Relaxed point defects in HfCd2O4 (Pbam)

Each is one defect in a periodic cell, named by the atoms that it adds and removes. Nearby atoms may have rearranged, and its site needn't be the most stable one. Unless it was free, the lattice is the bulk crystal's, which may come from another functional.

One O vacancy (Cd24Hf12O47, charge +2), loosely relaxed in r2SCAN:
83
Lattice="11.0539 0 0 5.5269 0 9.6343 5.5269 -10.1967 0" pbc="T T T"
O 9.479 -5.638 1.523
O 6.968 -4.817 1.511
O 6.818 -9.713 1.612
O 12.309 -9.728 1.59
Cd 14.104 -8.355 1.6
Cd 11.314 -6.931 1.595
O 3.971 -5.536 1.621
O 12.51 -4.653 1.605
Cd 5.266 -3.302 1.608
Cd 10.827 -3.216 1.627
Cd 2.517 -1.841 1.611
Cd 8.024 -1.691 1.633
O 4.275 -0.477 1.62
O 9.798 -0.352 1.573
Cd 8.614 -8.483 1.703
Cd 5.749 -6.858 1.689
O 9.089 -3.227 3.116
Hf 16.602 -10.169 3.223
O 10.264 -8.293 3.234
O 15.752 -8.267 3.228
O 7.474 -7.069 3.154
O 12.98 -7.016 3.207
Hf 8.288 -5.142 3.204
Hf 13.78 -5.099 3.221
O 14.628 -3.192 3.243
O 6.36 -1.941 3.196
O 11.871 -1.904 3.205
Hf 5.54 -0.016 3.226
O 12.339 -9.753 4.816
O 17.867 -9.75 4.815
Cd 8.56 -8.369 4.837
Cd 14.086 -8.371 4.793
Cd 11.323 -6.916 4.803
Cd 16.85 -6.917 4.827
O 9.511 -5.587 4.787
O 15.037 -5.584 4.842
O 6.991 -4.671 4.764
Cd 5.24 -3.267 4.826
Cd 10.767 -3.267 4.803
Cd 8.023 -1.833 4.804
Cd 13.551 -1.831 4.826
O 4.286 -0.485 4.831
O 9.81 -0.486 4.8
O 12.518 -4.671 4.867
Hf 11.076 -10.169 6.411
O 10.228 -8.266 6.401
O 15.79 -8.292 6.394
O 18.507 -7.016 6.424
Hf 8.253 -5.1 6.406
Hf 13.816 -5.141 6.426
O 9.103 -3.194 6.387
O 6.343 -1.905 6.424
O 11.889 -1.94 6.432
Hf 11.068 -0.015 6.401
O 13.002 -7.069 6.476
O 14.615 -3.226 6.514
Cd 14.141 -8.481 7.927
Cd 11.278 -6.858 7.94
O 12.35 -9.716 8.019
O 17.834 -9.727 8.04
Cd 19.632 -8.355 8.031
Cd 16.842 -6.932 8.034
O 9.497 -5.539 8.008
O 18.038 -4.653 8.025
Cd 10.794 -3.301 8.02
Cd 16.354 -3.216 8.002
Cd 8.043 -1.838 8.017
Cd 13.551 -1.692 7.997
O 9.805 -0.476 8.008
O 15.008 -5.636 8.106
O 12.494 -4.817 8.12
O 15.321 -0.352 8.056
Hf 11.105 -10.149 9.629
O 15.619 -8.303 9.633
O 10.479 -8.127 9.631
O 18.538 -7.052 9.632
Hf 19.322 -5.092 9.631
Hf 13.906 -4.848 9.631
O 9.112 -3.192 9.631
O 14.664 -3.061 9.633
O 11.89 -1.934 9.632
O 17.417 -1.873 9.633
Hf 11.047 -0.026 9.632

One Cd vacancy (Cd23Hf12O48, charge -2), loosely relaxed in r2SCAN:
83
Lattice="11.0539 0 0 5.5269 0 9.6343 5.5269 -10.1967 0" pbc="T T T"
Hf 11.08 -10.169 0.023
O 10.231 -8.285 0.003
Hf 8.267 -5.109 0.015
Hf 13.805 -5.084 0.017
O 3.607 -3.184 0.013
O 6.358 -1.906 0.007
Hf 11.045 -0.012 0.002
O 6.799 -9.778 1.603
O 12.348 -9.669 1.605
Cd 8.394 -8.215 1.605
Cd 14.286 -8.091 1.605
Cd 11.315 -6.979 1.605
O 9.54 -5.599 1.605
O 14.973 -5.604 1.605
O 12.518 -4.607 1.605
O 7.096 -4.541 1.604
Cd 5.265 -3.328 1.604
Cd 10.777 -3.242 1.605
Cd 2.513 -1.792 1.605
Cd 8.018 -1.837 1.605
O 9.84 -0.555 1.603
O 4.315 -0.488 1.604
Hf 11.08 -10.169 3.186
O 10.228 -8.287 3.207
O 12.943 -6.983 3.237
Hf 8.266 -5.11 3.193
Hf 13.803 -5.085 3.191
O 3.608 -3.186 3.197
O 9.135 -3.187 3.219
O 6.358 -1.907 3.203
O 11.914 -1.934 3.224
Hf 11.046 -0.011 3.205
O 15.662 -8.398 3.326
O 7.575 -7.018 3.332
Cd 16.827 -6.931 4.642
O 12.329 -9.757 4.828
O 17.845 -9.762 4.825
Cd 8.567 -8.411 4.828
Cd 14.034 -8.346 4.847
O 15.059 -5.571 4.815
O 9.575 -5.486 4.838
O 7.027 -4.613 4.81
O 12.554 -4.607 4.828
Cd 5.251 -3.271 4.805
Cd 10.771 -3.265 4.828
Cd 8.013 -1.843 4.807
Cd 13.545 -1.825 4.819
O 9.836 -0.578 4.84
O 4.27 -0.456 4.8
Cd 11.285 -6.896 4.855
O 10.224 -8.299 6.431
O 15.751 -8.299 6.413
O 12.958 -6.996 6.44
O 18.485 -6.996 6.405
Hf 8.271 -5.095 6.421
Hf 13.8 -5.095 6.422
O 14.626 -3.172 6.386
O 6.352 -1.931 6.394
Hf 5.516 -0.018 6.424
Hf 11.043 -0.018 6.419
O 9.098 -3.173 6.457
O 11.877 -1.931 6.452
O 12.318 -9.761 8.019
O 17.857 -9.758 8.016
Cd 14.095 -8.412 8.016
Cd 19.561 -8.348 7.996
Cd 16.811 -6.898 7.99
O 9.533 -5.569 8.027
O 15.103 -5.485 8.006
O 12.556 -4.612 8.035
O 18.081 -4.607 8.017
Cd 10.777 -3.273 8.038
Cd 16.297 -3.265 8.016
Cd 8.02 -1.825 8.026
Cd 13.54 -1.845 8.037
O 15.363 -0.578 8.003
O 9.796 -0.455 8.044
Cd 11.3 -6.932 8.202
O 10.135 -8.398 9.516
O 13.104 -7.018 9.512
O 18.473 -6.982 9.606
O 14.662 -3.186 9.626
O 17.441 -1.933 9.62

One Hf vacancy (Cd24Hf11O48, charge -4), loosely relaxed in r2SCAN:
83
Lattice="11.0539 0 0 5.5269 0 9.6343 5.5269 -10.1967 0" pbc="T T T"
Hf 11.053 -10.195 0.003
O 7.481 -6.997 0
Hf 2.761 -5.094 -0.001
Hf 8.29 -5.095 0
O 3.635 -3.212 -0.001
O 11.991 -2.247 -0.001
O 12.267 -9.652 1.578
Cd 14.181 -8.513 1.553
Cd 8.553 -8.356 1.598
Cd 5.782 -6.978 1.597
Cd 11.367 -6.949 1.609
O 9.548 -5.578 1.601
O 4.042 -5.478 1.636
O 12.537 -4.713 1.638
O 7.032 -4.615 1.601
Cd 5.214 -3.244 1.609
Cd 10.797 -3.212 1.598
Cd 8.026 -1.837 1.598
Cd 2.401 -1.682 1.553
O 4.316 -0.542 1.579
O 9.555 -0.393 1.949
O 7.03 -9.803 1.951
Hf 16.581 -10.195 3.148
Hf 11.053 -10.195 3.192
O 10.249 -8.255 3.183
O 7.486 -6.995 3.214
O 13.061 -7.039 3.228
Hf 8.29 -5.096 3.203
Hf 13.818 -5.096 3.207
O 9.095 -3.197 3.214
O 14.575 -3.155 3.23
O 6.333 -1.938 3.184
O 15.841 -8.229 3.296
O 11.796 -1.963 3.298
O 12.333 -9.78 4.724
O 4.246 -0.411 4.723
Cd 8.572 -8.436 4.813
Cd 14.099 -8.438 4.818
Cd 11.351 -6.913 4.793
Cd 16.878 -6.914 4.839
O 9.569 -5.523 4.804
O 15.096 -5.526 4.829
O 7.011 -4.668 4.804
O 12.537 -4.669 4.828
Cd 5.229 -3.278 4.794
Cd 10.755 -3.278 4.839
Cd 8.008 -1.755 4.814
Cd 13.535 -1.755 4.819
O 17.863 -9.78 4.909
O 9.771 -0.411 4.908
O 10.31 -8.229 6.335
O 6.267 -1.962 6.337
Hf 16.58 -10.194 6.435
O 15.775 -8.254 6.449
O 7.532 -7.037 6.404
O 13.011 -6.995 6.419
Hf 8.289 -5.095 6.427
Hf 13.816 -5.095 6.428
O 9.047 -3.153 6.405
O 14.621 -3.197 6.418
O 11.858 -1.937 6.45
Hf 11.053 -10.194 6.487
O 12.554 -9.799 7.685
O 15.077 -0.392 7.682
Cd 14.08 -8.354 8.035
Cd 11.308 -6.979 8.035
Cd 16.893 -6.947 8.024
O 15.073 -5.578 8.031
O 9.568 -5.478 7.996
O 18.063 -4.712 7.995
O 12.56 -4.615 8.032
Cd 10.74 -3.244 8.024
Cd 16.323 -3.21 8.035
Cd 13.553 -1.837 8.034
O 17.788 -9.652 8.055
Cd 19.705 -8.512 8.08
Cd 7.927 -1.678 8.079
O 9.845 -0.539 8.055
O 15.713 -8.291 9.633
O 10.118 -7.949 9.633
O 18.473 -6.979 9.633
O 14.626 -3.195 9.633
O 11.922 -1.901 9.633

One interstitial O atom (Cd24Hf12O49, charge -2), loosely relaxed in r2SCAN:
85
Lattice="11.0539 0 0 5.5269 0 9.6343 5.5269 -10.1967 0" pbc="T T T"
O 8.682 -10.146 -0.001
Hf 2.777 -5.091 0
Cd 8.534 -8.411 1.527
Cd 2.509 -1.665 1.522
O 12.278 -9.747 1.568
O 6.584 -9.523 1.64
Cd 14.017 -8.392 1.595
Cd 5.763 -6.983 1.611
Cd 11.31 -6.919 1.592
O 4.025 -5.58 1.61
O 9.517 -5.567 1.588
O 7.029 -4.561 1.62
O 12.556 -4.645 1.613
Cd 10.807 -3.257 1.589
Cd 5.244 -3.196 1.628
Cd 7.996 -1.819 1.595
O 9.734 -0.45 1.6
O 4.533 -0.876 1.843
O 10.186 -8.348 3.139
O 11.933 -1.85 3.111
Hf 11.179 -10.191 3.228
Hf 16.513 -10.184 3.205
O 7.432 -6.982 3.181
O 12.933 -7.022 3.221
Hf 8.286 -5.079 3.202
Hf 13.826 -5.122 3.207
O 9.206 -3.216 3.218
O 15.659 -8.266 3.256
O 3.634 -3.256 3.256
O 6.532 -1.913 3.362
O 17.852 -9.675 4.732
Cd 8.556 -8.338 4.743
Cd 13.628 -1.828 4.711
Cd 11.312 -6.943 4.82
Cd 16.838 -6.943 4.81
O 9.516 -5.645 4.797
O 15.039 -5.645 4.834
O 7.031 -4.633 4.824
O 12.56 -4.635 4.807
Cd 5.314 -3.234 4.835
Cd 10.841 -3.235 4.797
O 4.296 -0.479 4.804
O 9.825 -0.483 4.827
O 12.327 -9.679 4.899
Cd 14.081 -8.339 4.887
Cd 8.099 -1.829 4.92
O 12.058 -1.912 6.267
Hf 10.988 -10.184 6.427
Hf 16.704 -10.191 6.403
O 10.134 -8.265 6.374
O 18.46 -7.022 6.41
Hf 8.298 -5.122 6.42
Hf 13.812 -5.08 6.433
O 9.16 -3.256 6.376
O 14.731 -3.216 6.414
O 15.712 -8.348 6.488
O 12.96 -6.982 6.451
O 6.404 -1.852 6.519
O 10.055 -0.873 7.785
O 12.114 -9.523 7.989
Cd 19.544 -8.393 8.034
Cd 11.29 -6.982 8.019
Cd 16.838 -6.919 8.038
O 9.549 -5.578 8.02
O 15.048 -5.568 8.041
O 12.552 -4.56 8.011
O 18.085 -4.646 8.018
Cd 16.334 -3.258 8.042
Cd 10.769 -3.194 8.003
Cd 13.521 -1.82 8.035
O 15.259 -0.451 8.028
O 17.807 -9.749 8.061
Cd 14.062 -8.411 8.103
Cd 8.035 -1.664 8.11
Hf 11.025 -10.141 9.63
O 10.124 -8.257 9.631
O 15.905 -8.221 9.631
O 12.936 -6.957 9.633
O 18.54 -6.982 9.632
Hf 13.785 -5.068 9.629
O 9.091 -3.19 9.633
O 14.655 -3.182 9.632
O 11.9 -1.921 9.632
O 17.327 -1.866 9.633
Hf 10.775 -0.084 9.629

One interstitial O atom (Cd24Hf12O49, charge -1, atomic moments summing to 0.9 μB), loosely relaxed in r2SCAN:
85
Lattice="11.0539 0 0 5.5269 0 9.6343 5.5269 -10.1967 0" pbc="T T T"
O 10.303 -8.239 0
Hf 2.78 -5.11 0.001
O 3.59 -3.21 -0.001
Hf 5.322 -0.075 -0.001
O 12.28 -9.741 1.57
O 6.692 -9.607 1.624
Cd 8.544 -8.361 1.562
Cd 14.042 -8.396 1.593
Cd 5.769 -6.958 1.609
Cd 11.313 -6.91 1.59
O 4.017 -5.585 1.613
O 9.523 -5.555 1.591
O 7.022 -4.58 1.614
O 12.552 -4.641 1.605
Cd 10.783 -3.273 1.594
Cd 5.254 -3.197 1.633
Cd 2.487 -1.812 1.571
Cd 8.008 -1.804 1.594
O 9.766 -0.445 1.596
O 4.419 -0.739 1.827
Hf 11.161 -10.163 3.236
Hf 16.544 -10.186 3.195
O 10.2 -8.311 3.162
O 15.7 -8.269 3.234
O 7.437 -6.983 3.186
O 12.946 -7.023 3.216
Hf 8.279 -5.075 3.205
Hf 13.819 -5.117 3.206
O 3.618 -3.234 3.239
O 9.169 -3.195 3.22
O 11.91 -1.879 3.16
O 6.472 -1.899 3.302
O 17.863 -9.682 4.749
Cd 8.566 -8.328 4.77
Cd 11.316 -6.918 4.822
Cd 16.842 -6.916 4.809
O 9.515 -5.623 4.801
O 15.038 -5.623 4.83
O 7.022 -4.631 4.822
O 12.553 -4.631 4.808
Cd 5.297 -3.231 4.827
Cd 10.823 -3.233 4.804
Cd 13.608 -1.816 4.753
O 4.302 -0.469 4.816
O 9.83 -0.47 4.812
O 12.334 -9.683 4.884
Cd 14.093 -8.33 4.859
Cd 8.081 -1.815 4.878
O 11.994 -1.9 6.328
Hf 11.014 -10.186 6.434
Hf 16.687 -10.163 6.392
O 10.169 -8.269 6.397
O 12.962 -6.983 6.444
O 18.47 -7.022 6.415
Hf 8.291 -5.118 6.419
Hf 13.805 -5.076 6.431
O 9.141 -3.233 6.392
O 14.694 -3.195 6.412
O 15.724 -8.314 6.468
O 6.38 -1.88 6.471
O 9.946 -0.742 7.806
O 12.213 -9.602 8.002
Cd 19.566 -8.397 8.038
Cd 11.294 -6.958 8.021
Cd 16.839 -6.913 8.041
O 9.54 -5.583 8.017
O 15.053 -5.556 8.039
O 12.545 -4.578 8.018
O 18.082 -4.641 8.027
Cd 16.309 -3.275 8.037
Cd 10.779 -3.199 7.999
Cd 13.531 -1.805 8.036
O 15.29 -0.448 8.034
O 17.805 -9.742 8.061
Cd 14.068 -8.361 8.067
Cd 8.011 -1.817 8.058
Hf 11.057 -10.166 9.63
O 10.176 -8.27 9.632
O 12.958 -6.977 9.632
O 18.53 -7.004 9.632
Hf 13.781 -5.064 9.63
O 14.632 -3.17 9.633
O 11.877 -1.914 9.633
O 17.345 -1.902 9.633
O 8.737 -0.119 9.621

One interstitial Cd atom (Cd25Hf12O48, charge +2), loosely relaxed in r2SCAN:
85
Lattice="11.0539 0 0 5.5269 0 9.6343 5.5269 -10.1967 0" pbc="T T T"
Hf 5.546 -10.181 0.019
O 10.152 -8.408 0.014
O 4.598 -8.324 0.02
O 7.355 -7.061 0.019
O 12.845 -6.923 0.011
Hf 8.105 -5.154 0.02
Cd 11.054 -5.16 0.016
Hf 2.946 -5.146 0.02
O 9.256 -3.371 0.022
O 3.691 -3.234 0.022
O 6.446 -1.968 0.025
O 11.939 -1.888 0.025
Hf 5.492 -0.118 0.02
O 6.755 -9.714 1.626
O 12.261 -9.706 1.628
Cd 14.089 -8.458 1.643
Cd 8.523 -8.395 1.633
O 9.513 -5.762 1.579
O 12.592 -4.537 1.581
Cd 2.528 -1.904 1.633
Cd 8.03 -1.882 1.635
O 4.277 -0.569 1.628
O 9.819 -0.561 1.63
Cd 11.344 -7.355 1.724
Cd 5.771 -7.002 1.662
O 4.031 -5.632 1.656
O 7.03 -4.658 1.658
Cd 5.279 -3.303 1.666
Cd 10.778 -2.971 1.733
O 15.723 -8.325 3.233
O 7.439 -7.057 3.241
O 12.972 -7.038 3.228
Hf 8.33 -5.181 3.237
Hf 13.78 -5.122 3.236
O 9.142 -3.263 3.227
O 14.668 -3.241 3.241
O 6.385 -1.964 3.226
O 10.15 -8.392 3.292
O 11.952 -1.898 3.287
Hf 5.492 -0.101 3.256
Hf 11.079 -0.001 3.258
O 12.287 -9.744 4.814
Cd 14.045 -8.414 4.813
Cd 11.296 -6.963 4.848
Cd 16.825 -6.956 4.819
O 15.063 -5.619 4.82
O 7.04 -4.674 4.814
Cd 5.274 -3.342 4.823
Cd 8.05 -1.89 4.812
O 9.799 -0.548 4.807
O 17.814 -9.747 4.87
Cd 8.517 -8.417 4.863
O 9.54 -5.616 4.858
O 12.569 -4.672 4.851
Cd 10.799 -3.344 4.855
Cd 13.579 -1.895 4.861
O 4.271 -0.543 4.862
O 15.664 -8.402 6.387
O 10.18 -8.33 6.448
O 12.954 -7.051 6.431
O 18.481 -7.03 6.443
Hf 13.849 -5.175 6.435
Hf 8.246 -5.118 6.434
O 14.662 -3.26 6.445
O 9.135 -3.239 6.431
O 11.906 -1.971 6.445
O 6.417 -1.9 6.384
Hf 11.014 -0.105 6.419
Hf 5.545 0 6.421
Cd 16.851 -7.345 7.94
Cd 16.29 -2.954 7.947
O 12.28 -9.713 8.047
O 17.79 -9.72 8.044
Cd 14.041 -8.396 8.041
Cd 19.598 -8.432 8.042
Cd 11.292 -7.003 8.01
O 9.549 -5.636 8.014
O 12.552 -4.654 8.019
Cd 10.801 -3.295 8.012
Cd 8.047 -1.914 8.04
Cd 13.544 -1.863 8.038
O 15.35 -0.576 8.048
O 15.036 -5.76 8.09
O 18.122 -4.523 8.096
O 9.807 -0.586 8.05

One interstitial Hf atom (Cd24Hf13O48, charge +4), loosely relaxed in r2SCAN:
85
Lattice="11.0539 0 0 5.5269 0 9.6343 5.5269 -10.1967 0" pbc="T T T"
O 4.684 -8.31 0.038
O 11.974 -1.901 0.028
O 7.229 -6.946 0.146
Cd 5.328 -2.939 1.44
Hf 5.749 -7.383 1.508
Cd 11.317 -7.006 1.538
O 9.552 -5.681 1.544
Cd 10.883 -3.327 1.54
O 12.225 -9.7 1.584
O 6.614 -9.401 1.577
Cd 8.624 -8.507 1.562
Cd 13.985 -8.487 1.58
O 4.24 -5.901 1.586
O 12.677 -4.661 1.56
O 7.14 -4.42 1.628
Cd 2.579 -2.001 1.588
Cd 8.103 -1.941 1.582
O 4.265 -0.558 1.576
O 9.802 -0.531 1.579
O 7.123 -6.822 3.032
O 15.745 -8.324 3.078
O 12.021 -1.89 3.144
Hf 11.062 -10.183 3.195
O 10.097 -8.32 3.211
O 12.93 -7.089 3.165
Hf 13.694 -5.202 3.227
Hf 8.5 -5.127 3.179
O 3.795 -3.414 3.166
O 9.311 -3.258 3.178
O 6.443 -1.863 3.204
Hf 11.015 -0.108 3.202
Cd 5.57 -4.974 3.269
O 12.264 -9.66 4.789
O 17.783 -9.661 4.769
Cd 14.077 -8.406 4.793
Cd 11.322 -7.025 4.807
O 15.075 -5.772 4.757
O 9.552 -5.694 4.801
O 12.603 -4.658 4.798
O 7.138 -4.477 4.759
Cd 10.856 -3.307 4.827
Cd 8.086 -1.937 4.809
Cd 13.553 -1.833 4.803
O 4.305 -0.566 4.833
O 9.778 -0.497 4.762
Cd 8.569 -8.447 4.856
Cd 16.868 -7.288 4.917
Cd 5.242 -2.839 4.936
Hf 11.122 -10.143 6.435
O 15.672 -8.379 6.434
O 10.2 -8.3 6.429
O 12.985 -7.044 6.394
O 18.504 -7.021 6.387
Hf 13.895 -5.175 6.421
Hf 8.293 -5.12 6.391
O 14.706 -3.264 6.423
O 9.191 -3.242 6.396
O 11.933 -1.931 6.364
Hf 11.026 -0.068 6.419
O 6.458 -1.848 6.513
Cd 11.335 -6.902 7.923
O 17.798 -9.689 7.969
Cd 14.059 -8.369 8.018
Cd 19.606 -8.413 8.001
Cd 16.863 -6.972 8.022
O 15.051 -5.686 8.05
O 9.571 -5.624 7.964
O 12.6 -4.668 7.982
Cd 10.853 -3.314 7.967
Cd 16.393 -3.349 8.026
Cd 8.102 -1.914 8.045
Cd 13.626 -1.876 7.966
O 9.814 -0.548 8.012
O 15.321 -0.455 8.007
O 12.284 -9.657 8.07
O 18.152 -4.679 8.052
O 12.013 -1.853 9.531
O 15.694 -8.313 9.59
O 18.539 -7.074 9.614
Hf 8.39 -5.209 9.585
Hf 13.802 -5.085 9.613
O 9.215 -3.302 9.611
O 14.747 -3.249 9.592
Hf 16.555 -0.107 9.58
Hf 11.071 0 9.569

O in place of one Cd atom (Cd23Hf12O49, charge +2), loosely relaxed in r2SCAN:
84
Lattice="11.0539 0 0 5.5269 0 9.6343 5.5269 -10.1967 0" pbc="T T T"
O 10.202 -8.292 0.023
O 13.003 -7.03 -0.001
Hf 8.279 -5.085 0.032
O 9.157 -3.147 0.019
O 11.905 -1.951 0.028
O 3.678 -3.308 0.077
Cd 14.016 -8.493 1.5
O 12.259 -9.756 1.575
O 6.799 -9.746 1.567
Cd 8.401 -8.189 1.607
Cd 11.315 -6.98 1.62
O 9.596 -5.539 1.624
O 12.691 -4.718 1.632
O 7.128 -4.511 1.626
Cd 10.826 -3.378 1.6
Cd 5.339 -3.231 1.616
Cd 2.55 -1.901 1.579
Cd 8.067 -1.838 1.594
O 4.28 -0.55 1.586
O 9.777 -0.351 1.64
O 4.277 -5.887 1.822
O 5.184 -6.957 1.927
O 15.828 -7.883 2.92
O 10.224 -8.288 3.193
O 13.044 -7.107 3.221
Hf 8.295 -5.072 3.202
O 3.658 -3.309 3.177
O 9.185 -3.146 3.244
O 6.4 -1.901 3.22
O 11.925 -1.919 3.193
Hf 11.166 -0.087 3.161
Hf 5.491 -0.015 3.188
O 7.573 -6.985 3.342
Hf 13.778 -5.154 3.344
O 9.741 -0.238 4.685
O 12.268 -9.742 4.818
O 17.795 -9.637 4.765
Cd 8.575 -8.403 4.811
Cd 16.917 -6.853 4.826
O 9.614 -5.493 4.846
O 7.045 -4.626 4.83
O 12.574 -4.646 4.835
Cd 5.283 -3.267 4.817
Cd 10.784 -3.317 4.84
Cd 13.573 -1.886 4.811
Cd 8.06 -1.767 4.8
O 4.229 -0.482 4.796
Cd 14.021 -8.373 4.877
Cd 11.29 -6.985 4.858
O 15.072 -5.625 4.878
O 11.833 -1.871 6.333
Hf 16.564 -10.15 6.381
O 10.193 -8.304 6.432
O 15.726 -8.221 6.378
Hf 8.331 -5.08 6.389
O 14.612 -3.181 6.392
O 6.346 -1.936 6.41
Hf 5.503 -0.026 6.41
O 12.92 -6.995 6.462
O 18.506 -6.973 6.463
Hf 13.842 -5.127 6.498
O 9.098 -3.135 6.452
O 12.3 -9.767 8.012
O 17.786 -9.694 7.978
Cd 14.069 -8.404 8.024
Cd 19.57 -8.353 7.965
Cd 16.799 -6.951 8.04
O 9.557 -5.577 8.022
O 15.139 -5.473 8.041
O 18.106 -4.586 8.043
Cd 10.789 -3.26 8.022
Cd 16.278 -3.237 8.022
Cd 8.011 -1.828 8.026
Cd 13.522 -1.841 8
O 15.327 -0.542 8.024
O 9.757 -0.443 7.971
O 12.576 -4.586 8.056
Cd 11.32 -6.929 8.194
O 10.118 -8.372 9.508
O 13.102 -6.991 9.534
Hf 19.277 -5.105 9.522
O 11.896 -1.897 9.583
Hf 5.543 -0.022 9.604
Hf 11.003 -0.01 9.611

O in place of one Cd atom (Cd23Hf12O49, charge -2), loosely relaxed in r2SCAN:
84
Lattice="11.0539 0 0 5.5269 0 9.6343 5.5269 -10.1967 0" pbc="T T T"
Hf 11.086 -10.168 0.039
O 8.015 -7.201 0.025
Hf 13.778 -5.055 0.03
O 3.588 -3.158 0.036
O 9.114 -3.172 0.007
O 6.301 -1.918 0.024
Hf 10.997 -0.04 0.01
Hf 8.229 -5.074 0.055
O 6.686 -6.528 0.253
O 6.75 -9.783 1.597
O 12.34 -9.704 1.611
Cd 14.37 -7.97 1.602
Cd 11.302 -6.958 1.589
O 14.978 -5.57 1.615
O 9.576 -5.517 1.632
O 12.519 -4.587 1.631
Cd 5.249 -3.36 1.618
Cd 10.756 -3.246 1.628
Cd 7.991 -1.875 1.628
Cd 2.501 -1.801 1.617
O 9.825 -0.6 1.627
O 4.248 -0.385 1.631
O 7.181 -4.349 1.703
Cd 8.492 -8.443 1.794
Hf 11.119 -10.157 3.209
O 10.277 -8.255 3.249
O 12.963 -6.981 3.224
Hf 8.311 -5.101 3.22
Hf 13.798 -5.066 3.214
O 3.609 -3.177 3.211
O 6.336 -1.887 3.23
O 11.931 -1.928 3.238
Hf 11.022 -0.031 3.207
O 15.685 -8.39 3.326
O 7.612 -7.011 3.336
O 9.173 -3.168 3.302
Cd 16.845 -6.915 4.627
O 17.848 -9.765 4.824
Cd 14.043 -8.332 4.831
Cd 11.306 -6.88 4.838
O 15.055 -5.586 4.823
O 7.022 -4.617 4.821
O 12.545 -4.635 4.843
Cd 5.261 -3.272 4.807
Cd 8.022 -1.845 4.823
Cd 13.553 -1.806 4.828
O 9.82 -0.555 4.849
O 4.269 -0.442 4.798
O 12.328 -9.731 4.854
Cd 8.554 -8.388 4.869
O 9.576 -5.492 4.892
Cd 10.791 -3.27 4.861
O 10.182 -8.316 6.425
O 15.768 -8.293 6.387
O 18.467 -6.983 6.434
Hf 8.249 -5.07 6.439
Hf 13.811 -5.087 6.445
O 14.644 -3.172 6.363
O 6.366 -1.921 6.395
O 11.861 -1.936 6.444
Hf 5.494 -0.04 6.436
Hf 11.047 -0.023 6.411
O 12.943 -6.995 6.491
O 9.085 -3.161 6.482
Cd 14.119 -8.527 7.938
O 17.854 -9.819 8.016
O 12.268 -9.724 8.036
Cd 19.477 -8.36 8.014
Cd 11.172 -7.009 8.028
Cd 16.782 -6.867 7.996
O 9.508 -5.523 8.043
O 15.076 -5.471 8.038
O 18.051 -4.59 8.034
O 12.608 -4.511 8.017
Cd 16.27 -3.246 8.031
Cd 13.503 -1.883 8.048
Cd 8.008 -1.83 8.042
O 15.355 -0.646 7.989
O 9.771 -0.438 8.038
Cd 10.759 -3.291 8.055
O 10.046 -8.466 9.477
O 15.841 -8.278 9.583
O 18.477 -6.954 9.624
O 17.431 -1.942 9.622

O in place of one Cd atom (Cd23Hf12O49, charge -4), loosely relaxed in r2SCAN:
84
Lattice="11.0539 0 0 5.5269 0 9.6343 5.5269 -10.1967 0" pbc="T T T"
Hf 11.078 -10.164 0.032
O 13.058 -6.919 0.034
Hf 8.388 -5.065 0.014
Hf 13.67 -4.961 0.013
O 6.323 -1.949 0.019
O 6.778 -9.957 1.606
O 12.355 -9.759 1.61
Cd 7.738 -8.014 1.604
Cd 14.601 -7.787 1.593
Cd 11.334 -7.101 1.606
O 5.732 -7.048 1.557
O 9.619 -5.572 1.61
O 3.845 -5.278 1.625
O 12.401 -4.581 1.603
O 7.195 -4.52 1.615
Cd 5.25 -3.38 1.61
Cd 10.728 -3.18 1.607
Cd 2.533 -1.752 1.61
Cd 7.947 -1.806 1.609
O 9.865 -0.717 1.608
O 4.307 -0.414 1.604
Hf 11.073 -10.159 3.185
O 13.038 -6.915 3.191
Hf 8.396 -5.066 3.209
Hf 13.642 -4.95 3.207
O 3.547 -3.09 3.224
O 9.137 -3.146 3.248
O 6.316 -1.948 3.196
Hf 11.008 -0.152 3.237
O 10.396 -8.262 3.336
O 11.913 -2.038 3.255
O 15.595 -8.602 3.42
O 7.772 -6.975 3.494
Cd 16.643 -6.578 3.671
O 15.06 -5.473 4.738
O 17.877 -9.871 4.807
O 12.39 -9.844 4.843
Cd 14.033 -8.329 4.849
O 7.066 -4.61 4.78
Cd 5.229 -3.287 4.794
Cd 7.979 -1.853 4.81
O 4.294 -0.482 4.796
Cd 8.555 -8.464 4.864
O 9.649 -5.424 4.88
O 12.512 -4.609 4.896
Cd 10.75 -3.237 4.899
Cd 13.542 -1.803 4.858
O 9.877 -0.712 4.888
Cd 11.3 -6.921 4.967
O 10.205 -8.382 6.401
O 15.738 -8.386 6.448
O 13.065 -7.017 6.363
Hf 8.27 -5.125 6.406
Hf 13.801 -5.131 6.442
O 14.588 -3.182 6.366
O 6.344 -1.975 6.359
Hf 5.534 -0.017 6.419
Hf 11.06 -0.022 6.432
O 7.535 -7.01 6.489
O 9.068 -3.183 6.485
O 11.856 -1.982 6.491
Cd 16.819 -6.908 7.871
O 12.347 -9.861 8.046
O 17.922 -9.863 8.001
Cd 14.101 -8.49 7.982
Cd 19.537 -8.334 7.992
O 15.179 -5.408 7.971
O 18.048 -4.609 7.969
Cd 16.28 -3.238 7.95
Cd 13.506 -1.854 8.036
Cd 8.02 -1.813 7.996
O 15.416 -0.738 7.953
O 9.54 -5.475 8.104
O 12.589 -4.632 8.072
Cd 10.763 -3.3 8.059
O 9.815 -0.478 8.057
Cd 11.155 -6.652 9.049
O 13.34 -6.988 9.34
O 21.1 -8.627 9.403
O 15.959 -8.26 9.502
O 9.087 -3.095 9.633
O 14.661 -3.149 9.605
O 17.446 -2.04 9.595
Hf 16.535 -0.159 9.606
